Relaxed crystal structures

V6NiRh (Pm-3), relaxed in r2SCAN:
{"group": "Pm-3", "cell": {"a": 4.694}, "sites": [["V", "6f", 0.2465, 0, 0.5], ["Ni", "1a", 0, 0, 0], ["Rh", "1b", 0.5, 0.5, 0.5]]}

V3Cr3Si2 (R32), relaxed in r2SCAN:
{"group": "R32", "cell": {"a": 6.46, "c": 7.923}, "sites": [["V", "9d", 0.7499, 0, 0], ["Cr", "9e", 0.2499, 0, 0.5], ["Si", "6c", 0, 0, 0.2509]]}

V6IrAs (Pm-3), relaxed in r2SCAN:
{"group": "Pm-3", "cell": {"a": 4.744}, "sites": [["V", "6f", 0.249, 0, 0.5], ["Ir", "1a", 0, 0, 0], ["As", "1b", 0.5, 0.5, 0.5]]}

V3MoRu2 (Cmmm), relaxed in r2SCAN:
{"group": "Cmmm", "cell": {"a": 4.252, "b": 12.767, "c": 6.022}, "sites": [["V", "4k", 0, 0, 0.247], ["V", "8n", 0, 0.3322, 0.2467], ["Mo", "4i", 0, 0.1651, 0], ["Ru", "2b", 0.5, 0, 0], ["Ru", "2c", 0.5, 0, 0.5], ["Ru", "4j", 0, 0.1659, 0.5]]}

V3MoRu2 (P-3m1), relaxed in r2SCAN:
{"group": "P-3m1", "cell": {"a": 4.25, "c": 5.218}, "sites": [["Mo", "1a", 0, 0, 0], ["V", "1b", 0, 0, 0.5], ["V", "2d", "1/3", "2/3", 0.1639], ["Ru", "2d", "1/3", "2/3", 0.6617]]}

V3W2Mo (P-3m1), relaxed in r2SCAN:
{"group": "P-3m1", "cell": {"a": 4.332, "c": 5.304}, "sites": [["Mo", "1a", 0, 0, 0], ["V", "1b", 0, 0, 0.5], ["V", "2d", "1/3", "2/3", 0.1648], ["W", "2d", "1/3", "2/3", 0.6638]]}
